Relaxed structures from a DFT study of the Ge vacancy at the Lomer edge dislocation in Ge (Fd-3m)

They can include metastable forms and reference structures, such as a clean host or a free molecule. Learned potentials proposed many of the starting structures, and made any amorphous part.

The defect in the dipole's cell (Ge559), relaxed in r2SCAN:
559
Lattice="19.962 -20.1924 -2.0262 19.9653 20.1924 1.9898 0 0 16.0607" pbc="T T T"
Ge 30.607 -4.784 -0.43
Ge 28.566 -6.3 -0.066
Ge 32.649 -6.298 -0.064
Ge 26.396 -4.936 -0.069
Ge 34.823 -4.939 -0.074
Ge 20.057 -18.034 -0.022
Ge 22.157 -16.591 -0.024
Ge 18.184 -16.536 -0.016
Ge 20.501 -12.269 -0.022
Ge 24.501 -12.275 -0.023
Ge 16.598 -12.214 -0.02
Ge 12.661 -12.094 -0.015
Ge 26.562 -10.853 -0.024
Ge 14.669 -10.772 -0.015
Ge 18.569 -10.793 -0.02
Ge 22.505 -10.815 -0.025
Ge 8.643 -6.78 -0.007
Ge 12.637 -6.779 -0.012
Ge 16.515 -6.611 -0.016
Ge 20.394 -6.485 -0.024
Ge 24.433 -6.436 -0.033
Ge 10.641 -5.482 -0.009
Ge 6.778 -5.271 -0.008
Ge 14.506 -5.27 -0.01
Ge 18.355 -5.054 -0.018
Ge 22.334 -5.024 -0.029
Ge 9.395 -1.314 -0.01
Ge 11.886 -1.315 -0.006
Ge 5.642 -0.821 -0.005
Ge 15.638 -0.821 -0.013
Ge 1.618 -0.74 -0.003
Ge 19.668 -0.74 -0.017
Ge 23.713 -0.679 -0.028
Ge 37.508 -0.676 -0.043
Ge 30.614 -3.249 1.76
Ge 34.94 -3.489 1.95
Ge 28.241 -1.944 1.913
Ge 32.981 -1.944 1.908
Ge 19.676 -19.444 1.983
Ge 22.34 -15.159 1.986
Ge 18.373 -15.127 1.99
Ge 20.404 -13.692 1.988
Ge 24.425 -13.738 1.985
Ge 16.524 -13.585 1.989
Ge 10.641 -9.435 1.997
Ge 14.664 -9.431 1.991
Ge 18.568 -9.397 1.987
Ge 22.51 -9.36 1.981
Ge 26.575 -9.336 1.975
Ge 30.609 -9.32 1.969
Ge 8.627 -8.112 2.001
Ge 12.659 -8.111 1.997
Ge 16.594 -7.983 1.993
Ge 20.496 -7.913 1.985
Ge 24.507 -7.905 1.974
Ge 28.582 -7.81 1.956
Ge 10.64 -4.179 1.998
Ge 6.867 -3.908 2.001
Ge 14.413 -3.908 1.996
Ge 18.164 -3.637 1.987
Ge 22.155 -3.588 1.978
Ge 26.282 -3.488 1.954
Ge 8.868 -2.603 1.997
Ge 12.412 -2.604 2.003
Ge 5.189 -2.22 2.001
Ge 16.092 -2.218 1.996
Ge 20.048 -2.15 1.99
Ge 24.081 -2.104 1.976
Ge 37.139 -2.104 1.958
Ge 8.277 1.973 2.001
Ge 13.007 1.972 1.998
Ge 4.114 2.114 2.003
Ge 17.173 2.112 1.996
Ge 21.196 2.153 1.992
Ge 25.131 2.226 1.987
Ge 36.093 2.232 1.972
Ge 28.84 2.584 1.954
Ge 32.387 2.584 1.955
Ge 10.641 3.244 1.999
Ge 6.306 3.499 2.001
Ge 14.979 3.497 2
Ge 19.095 3.598 1.999
Ge 23.074 3.65 2
Ge 26.838 3.893 1.982
Ge 34.388 3.896 1.971
Ge 30.613 4.162 1.97
Ge 8.622 7.832 1.999
Ge 12.669 7.831 1.999
Ge 16.751 7.914 2.001
Ge 20.753 7.919 1.995
Ge 24.655 7.974 1.988
Ge 28.592 8.096 1.982
Ge 10.645 9.342 1.992
Ge 14.689 9.338 2.002
Ge 18.747 9.372 1.996
Ge 22.685 9.395 1.99
Ge 26.586 9.418 1.986
Ge 30.61 9.42 1.98
Ge 24.734 13.579 1.987
Ge 20.858 13.702 1.992
Ge 16.824 13.753 1.99
Ge 22.898 15.133 1.986
Ge 18.922 15.164 1.985
Ge 30.61 -4.752 3.893
Ge 20.047 -18.041 3.993
Ge 18.168 -16.55 3.992
Ge 22.148 -16.594 3.99
Ge 20.505 -12.263 3.991
Ge 24.507 -12.266 3.99
Ge 16.597 -12.214 3.996
Ge 12.66 -12.096 4.001
Ge 14.668 -10.772 4
Ge 18.569 -10.792 3.996
Ge 22.509 -10.809 3.99
Ge 26.573 -10.834 3.987
Ge 8.642 -6.78 4.008
Ge 12.638 -6.778 4.003
Ge 16.519 -6.61 3.998
Ge 20.401 -6.484 3.991
Ge 24.439 -6.439 3.984
Ge 28.567 -6.293 3.965
Ge 32.654 -6.294 3.964
Ge 10.64 -5.481 4.006
Ge 6.775 -5.271 4.007
Ge 14.508 -5.27 4.005
Ge 18.36 -5.054 3.997
Ge 22.345 -5.022 3.989
Ge 26.41 -4.938 3.975
Ge 34.811 -4.94 3.968
Ge 9.394 -1.314 4.005
Ge 11.886 -1.315 4.009
Ge 5.635 -0.823 4.01
Ge 15.645 -0.823 4.002
Ge 1.605 -0.745 4.01
Ge 19.681 -0.745 3.998
Ge 23.732 -0.695 3.988
Ge 37.487 -0.693 3.972
Ge 27.844 -0.567 3.962
Ge 33.381 -0.567 3.959
Ge 7.862 0.555 4.008
Ge 13.418 0.555 4.006
Ge 3.759 0.695 4.01
Ge 17.525 0.693 4.004
Ge 21.578 0.745 3.999
Ge 25.614 0.825 3.987
Ge 35.61 0.829 3.97
Ge 29.366 1.314 3.976
Ge 31.861 1.314 3.977
Ge 10.643 4.78 4.008
Ge 6.439 4.961 4.009
Ge 14.848 4.959 4.007
Ge 18.911 5.03 4.007
Ge 22.882 5.059 4.005
Ge 26.742 5.257 3.987
Ge 34.479 5.261 3.977
Ge 30.612 5.464 3.98
Ge 8.593 6.315 4.007
Ge 12.692 6.314 4.007
Ge 16.824 6.451 4.009
Ge 20.85 6.495 4.006
Ge 24.732 6.603 3.996
Ge 28.614 6.764 3.99
Ge 32.61 6.766 3.983
Ge 18.744 10.828 4.002
Ge 22.685 10.791 3.998
Ge 26.585 10.759 3.994
Ge 14.681 10.855 4.001
Ge 24.659 12.206 3.993
Ge 16.749 12.283 3.995
Ge 20.758 12.274 3.997
Ge 12.673 12.38 3.981
Ge 19.098 16.601 3.994
Ge 23.083 16.552 3.995
Ge 21.204 18.04 3.991
Ge 19.674 -19.446 6.001
Ge 22.339 -15.158 5.996
Ge 18.372 -15.128 5.995
Ge 20.404 -13.691 5.995
Ge 24.426 -13.734 5.995
Ge 16.523 -13.585 6.004
Ge 10.641 -9.435 6.012
Ge 14.665 -9.429 6.006
Ge 18.57 -9.395 6.002
Ge 22.513 -9.357 5.997
Ge 26.58 -9.327 5.995
Ge 30.609 -9.319 5.994
Ge 8.626 -8.112 6.016
Ge 12.659 -8.11 6.012
Ge 16.595 -7.982 6.008
Ge 20.499 -7.911 6.001
Ge 24.51 -7.902 5.997
Ge 28.592 -7.799 5.995
Ge 10.64 -4.179 6.013
Ge 6.866 -3.908 6.015
Ge 14.415 -3.908 6.011
Ge 18.168 -3.637 6.003
Ge 22.161 -3.591 5.999
Ge 26.283 -3.491 5.996
Ge 34.94 -3.493 5.991
Ge 30.614 -3.241 5.995
Ge 8.868 -2.604 6.012
Ge 12.413 -2.605 6.017
Ge 5.187 -2.221 6.016
Ge 16.095 -2.219 6.011
Ge 20.054 -2.151 6.007
Ge 24.085 -2.104 6.003
Ge 37.136 -2.105 5.984
Ge 28.251 -1.958 5.995
Ge 32.974 -1.959 5.993
Ge 8.274 1.972 6.016
Ge 13.009 1.972 6.013
Ge 4.107 2.112 6.018
Ge 17.177 2.111 6.01
Ge 21.204 2.149 6.007
Ge 25.159 2.209 6.001
Ge 36.063 2.213 5.986
Ge 28.838 2.593 5.991
Ge 32.387 2.592 5.993
Ge 10.64 3.243 6.014
Ge 6.302 3.498 6.015
Ge 14.981 3.496 6.014
Ge 19.101 3.595 6.014
Ge 23.088 3.637 6.008
Ge 26.839 3.901 6
Ge 34.385 3.904 5.988
Ge 30.613 4.169 5.993
Ge 8.623 7.839 6.013
Ge 12.667 7.837 6.013
Ge 16.745 7.924 6.014
Ge 20.749 7.924 6.009
Ge 24.657 7.974 6.004
Ge 28.594 8.094 5.997
Ge 10.645 9.352 6.008
Ge 14.679 9.355 6.011
Ge 18.744 9.377 6.009
Ge 22.685 9.396 6.005
Ge 26.587 9.417 6.001
Ge 30.611 9.42 5.996
Ge 24.73 13.579 6.001
Ge 16.818 13.749 6.006
Ge 20.851 13.703 6.006
Ge 22.891 15.134 6.001
Ge 18.911 15.167 6.002
Ge 20.054 -18.038 8.008
Ge 22.153 -16.592 8.002
Ge 18.183 -16.536 8
Ge 20.503 -12.267 8.005
Ge 24.507 -12.266 8.001
Ge 16.599 -12.214 8.011
Ge 12.661 -12.094 8.016
Ge 14.669 -10.771 8.014
Ge 18.569 -10.792 8.01
Ge 22.507 -10.812 8.004
Ge 26.572 -10.835 8.003
Ge 8.642 -6.78 8.023
Ge 12.638 -6.778 8.018
Ge 16.519 -6.61 8.014
Ge 20.402 -6.484 8.008
Ge 24.44 -6.439 8.008
Ge 28.569 -6.294 8.025
Ge 32.655 -6.295 8.023
Ge 10.64 -5.481 8.022
Ge 6.776 -5.271 8.022
Ge 14.508 -5.27 8.02
Ge 18.36 -5.054 8.014
Ge 22.345 -5.023 8.012
Ge 26.41 -4.938 8.019
Ge 34.811 -4.941 8.013
Ge 9.393 -1.314 8.02
Ge 11.886 -1.315 8.024
Ge 5.634 -0.824 8.024
Ge 15.645 -0.823 8.017
Ge 1.604 -0.746 8.027
Ge 19.681 -0.745 8.014
Ge 23.734 -0.694 8.015
Ge 37.487 -0.696 7.999
Ge 27.844 -0.567 8.027
Ge 33.382 -0.567 8.026
Ge 7.861 0.555 8.023
Ge 13.419 0.554 8.02
Ge 3.758 0.694 8.025
Ge 17.526 0.693 8.018
Ge 21.578 0.745 8.017
Ge 25.616 0.826 8.017
Ge 35.612 0.828 8.001
Ge 29.365 1.314 8.008
Ge 31.861 1.313 8.008
Ge 10.643 4.783 8.021
Ge 6.439 4.963 8.022
Ge 14.847 4.961 8.02
Ge 18.91 5.031 8.018
Ge 22.882 5.059 8.01
Ge 26.743 5.257 8.011
Ge 34.48 5.26 8
Ge 30.612 5.463 8.006
Ge 8.594 6.319 8.021
Ge 12.692 6.317 8.02
Ge 16.822 6.454 8.019
Ge 20.849 6.495 8.013
Ge 24.732 6.602 8.011
Ge 28.614 6.764 8.006
Ge 32.61 6.766 7.999
Ge 18.742 10.828 8.018
Ge 22.683 10.792 8.012
Ge 26.585 10.759 8.008
Ge 14.676 10.863 8.02
Ge 24.657 12.207 8.008
Ge 16.745 12.286 8.017
Ge 20.754 12.276 8.013
Ge 12.664 12.392 8.02
Ge 19.094 16.597 8.014
Ge 23.08 16.551 8.011
Ge 21.199 18.04 8.008
Ge 30.612 -4.752 8.098
Ge 19.689 -19.443 10.015
Ge 22.341 -15.158 10.01
Ge 18.374 -15.128 10.014
Ge 20.404 -13.692 10.011
Ge 24.426 -13.737 10.007
Ge 16.525 -13.586 10.019
Ge 10.641 -9.435 10.027
Ge 14.665 -9.43 10.02
Ge 18.569 -9.397 10.017
Ge 22.51 -9.361 10.012
Ge 26.574 -9.336 10.014
Ge 30.609 -9.32 10.02
Ge 8.625 -8.112 10.03
Ge 12.658 -8.111 10.027
Ge 16.594 -7.983 10.022
Ge 20.496 -7.914 10.017
Ge 24.506 -7.907 10.018
Ge 28.581 -7.812 10.034
Ge 10.64 -4.179 10.029
Ge 6.868 -3.908 10.03
Ge 14.413 -3.908 10.026
Ge 18.164 -3.637 10.019
Ge 22.157 -3.588 10.019
Ge 26.284 -3.487 10.037
Ge 34.942 -3.492 10.033
Ge 8.868 -2.603 10.027
Ge 12.412 -2.605 10.033
Ge 5.19 -2.22 10.032
Ge 16.092 -2.219 10.027
Ge 20.049 -2.15 10.025
Ge 24.082 -2.104 10.03
Ge 37.139 -2.106 10.012
Ge 8.275 1.972 10.029
Ge 13.006 1.972 10.026
Ge 4.112 2.113 10.031
Ge 17.173 2.112 10.024
Ge 21.197 2.153 10.021
Ge 25.132 2.226 10.016
Ge 36.092 2.23 10
Ge 28.841 2.583 10.03
Ge 32.386 2.584 10.031
Ge 10.64 3.244 10.027
Ge 6.305 3.499 10.028
Ge 14.978 3.496 10.027
Ge 19.096 3.596 10.024
Ge 23.075 3.65 10.016
Ge 26.839 3.893 10.017
Ge 34.387 3.895 10.006
Ge 30.614 4.162 10.017
Ge 8.623 7.838 10.029
Ge 12.667 7.837 10.028
Ge 16.745 7.922 10.025
Ge 20.751 7.919 10.022
Ge 24.655 7.973 10.019
Ge 28.592 8.095 10.013
Ge 10.645 9.351 10.032
Ge 14.679 9.355 10.027
Ge 18.745 9.374 10.024
Ge 22.683 9.396 10.019
Ge 26.585 9.417 10.015
Ge 30.61 9.42 10.01
Ge 24.731 13.579 10.016
Ge 16.819 13.749 10.03
Ge 20.852 13.703 10.023
Ge 22.891 15.134 10.018
Ge 18.911 15.166 10.025
Ge 28.243 -1.943 10.078
Ge 32.985 -1.944 10.075
Ge 30.615 -3.247 10.231
Ge 20.058 -18.033 12.023
Ge 22.158 -16.59 12.019
Ge 18.181 -16.539 12.021
Ge 20.502 -12.268 12.021
Ge 24.502 -12.275 12.015
Ge 16.599 -12.214 12.026
Ge 12.662 -12.094 12.03
Ge 26.562 -10.852 12.014
Ge 14.67 -10.771 12.03
Ge 18.569 -10.793 12.025
Ge 22.505 -10.815 12.019
Ge 8.643 -6.78 12.038
Ge 12.637 -6.779 12.033
Ge 16.515 -6.611 12.028
Ge 20.394 -6.485 12.022
Ge 24.434 -6.436 12.023
Ge 10.64 -5.482 12.037
Ge 6.777 -5.27 12.038
Ge 14.505 -5.27 12.035
Ge 18.354 -5.055 12.029
Ge 22.334 -5.025 12.029
Ge 9.394 -1.314 12.035
Ge 11.886 -1.315 12.039
Ge 5.641 -0.822 12.04
Ge 15.638 -0.821 12.032
Ge 1.618 -0.741 12.042
Ge 19.668 -0.74 12.028
Ge 23.714 -0.678 12.03
Ge 37.508 -0.681 12.015
Ge 7.865 0.557 12.038
Ge 13.415 0.556 12.035
Ge 3.767 0.697 12.039
Ge 17.517 0.695 12.032
Ge 21.564 0.748 12.03
Ge 25.592 0.849 12.017
Ge 35.638 0.851 12.001
Ge 29.356 1.265 12.027
Ge 31.873 1.264 12.027
Ge 10.643 4.78 12.034
Ge 6.44 4.962 12.036
Ge 14.847 4.959 12.034
Ge 18.91 5.03 12.031
Ge 22.881 5.057 12.029
Ge 26.74 5.255 12.024
Ge 34.482 5.259 12.014
Ge 30.612 5.471 12.018
Ge 8.594 6.315 12.035
Ge 12.692 6.313 12.034
Ge 16.824 6.45 12.031
Ge 20.85 6.493 12.03
Ge 24.731 6.602 12.026
Ge 28.611 6.765 12.021
Ge 32.613 6.767 12.014
Ge 18.746 10.825 12.033
Ge 22.684 10.79 12.027
Ge 26.585 10.758 12.023
Ge 14.681 10.853 12.04
Ge 24.657 12.207 12.023
Ge 16.748 12.282 12.039
Ge 20.756 12.274 12.029
Ge 19.1 16.6 12.035
Ge 23.085 16.551 12.027
Ge 21.204 18.041 12.025
Ge 28.571 -6.299 12.053
Ge 32.655 -6.301 12.054
Ge 26.397 -4.938 12.061
Ge 34.824 -4.939 12.057
Ge 27.756 -0.57 12.107
Ge 33.471 -0.57 12.105
Ge 12.673 12.38 12.059
Ge 30.612 -4.785 12.422
Ge 19.691 -19.441 14.031
Ge 22.343 -15.158 14.028
Ge 18.374 -15.128 14.031
Ge 20.405 -13.693 14.03
Ge 24.427 -13.737 14.027
Ge 16.526 -13.586 14.034
Ge 10.641 -9.435 14.042
Ge 14.664 -9.431 14.036
Ge 18.567 -9.398 14.033
Ge 22.505 -9.364 14.027
Ge 26.555 -9.365 14.026
Ge 30.609 -9.323 14.025
Ge 8.626 -8.112 14.046
Ge 12.659 -8.111 14.042
Ge 16.593 -7.983 14.038
Ge 20.493 -7.914 14.031
Ge 24.5 -7.914 14.026
Ge 28.543 -7.853 14.024
Ge 10.64 -4.179 14.044
Ge 6.872 -3.908 14.046
Ge 14.408 -3.909 14.041
Ge 18.147 -3.637 14.033
Ge 22.116 -3.584 14.029
Ge 26.238 -3.403 14.024
Ge 34.986 -3.406 14.023
Ge 8.871 -2.604 14.043
Ge 12.41 -2.604 14.048
Ge 5.2 -2.219 14.047
Ge 16.082 -2.217 14.041
Ge 20.023 -2.148 14.038
Ge 24.031 -2.109 14.032
Ge 37.191 -2.111 14.017
Ge 28.313 -2.044 14.026
Ge 32.912 -2.044 14.022
Ge 8.277 1.973 14.045
Ge 13.006 1.973 14.042
Ge 4.114 2.115 14.047
Ge 17.172 2.113 14.04
Ge 21.195 2.155 14.036
Ge 25.132 2.224 14.033
Ge 36.092 2.229 14.015
Ge 28.847 2.586 14.022
Ge 32.38 2.586 14.024
Ge 10.641 3.243 14.043
Ge 6.307 3.499 14.044
Ge 14.978 3.496 14.043
Ge 19.094 3.597 14.041
Ge 23.078 3.647 14.039
Ge 26.841 3.89 14.03
Ge 34.385 3.892 14.019
Ge 30.614 4.168 14.024
Ge 8.622 7.832 14.043
Ge 12.669 7.83 14.042
Ge 16.751 7.913 14.038
Ge 20.752 7.918 14.038
Ge 24.655 7.974 14.033
Ge 28.591 8.096 14.028
Ge 10.645 9.342 14.05
Ge 14.689 9.337 14.039
Ge 18.747 9.371 14.04
Ge 22.684 9.395 14.035
Ge 26.585 9.418 14.031
Ge 30.61 9.419 14.025
Ge 24.734 13.578 14.031
Ge 16.826 13.75 14.047
Ge 20.859 13.701 14.038
Ge 22.897 15.134 14.034
Ge 18.921 15.165 14.043
Ge 27.757 -0.57 15.944
Ge 33.472 -0.569 15.939
Ge 17.517 0.696 16.05
Ge 21.564 0.748 16.047
Ge 25.591 0.847 16.049
Ge 35.636 0.853 16.032
Ge 29.357 1.265 16.019
Ge 31.873 1.265 16.019
Ge 18.909 5.031 16.049
Ge 22.881 5.058 16.046
Ge 26.74 5.256 16.034
Ge 34.482 5.259 16.024
Ge 30.612 5.471 16.028
Ge 20.849 6.494 16.049
Ge 24.731 6.602 16.041
Ge 28.611 6.765 16.036
Ge 32.613 6.767 16.028
Ge 18.75 10.822 16.048
Ge 22.686 10.791 16.043
Ge 26.585 10.759 16.039
Ge 24.659 12.207 16.039
Ge 16.754 12.275 16.049
Ge 20.759 12.273 16.044
Ge 19.139 16.605 16.045
Ge 23.1 16.552 16.042
Ge 21.23 18.043 16.039
Ge 7.866 0.557 16.053
Ge 13.415 0.557 16.051
Ge 3.768 0.697 16.056
Ge 10.644 4.78 16.051
Ge 6.44 4.961 16.053
Ge 14.848 4.958 16.051
Ge 8.593 6.314 16.052
Ge 12.693 6.313 16.051
Ge 16.823 6.451 16.051
Ge 14.7 10.825 16.05
Ge 12.711 12.339 16.052
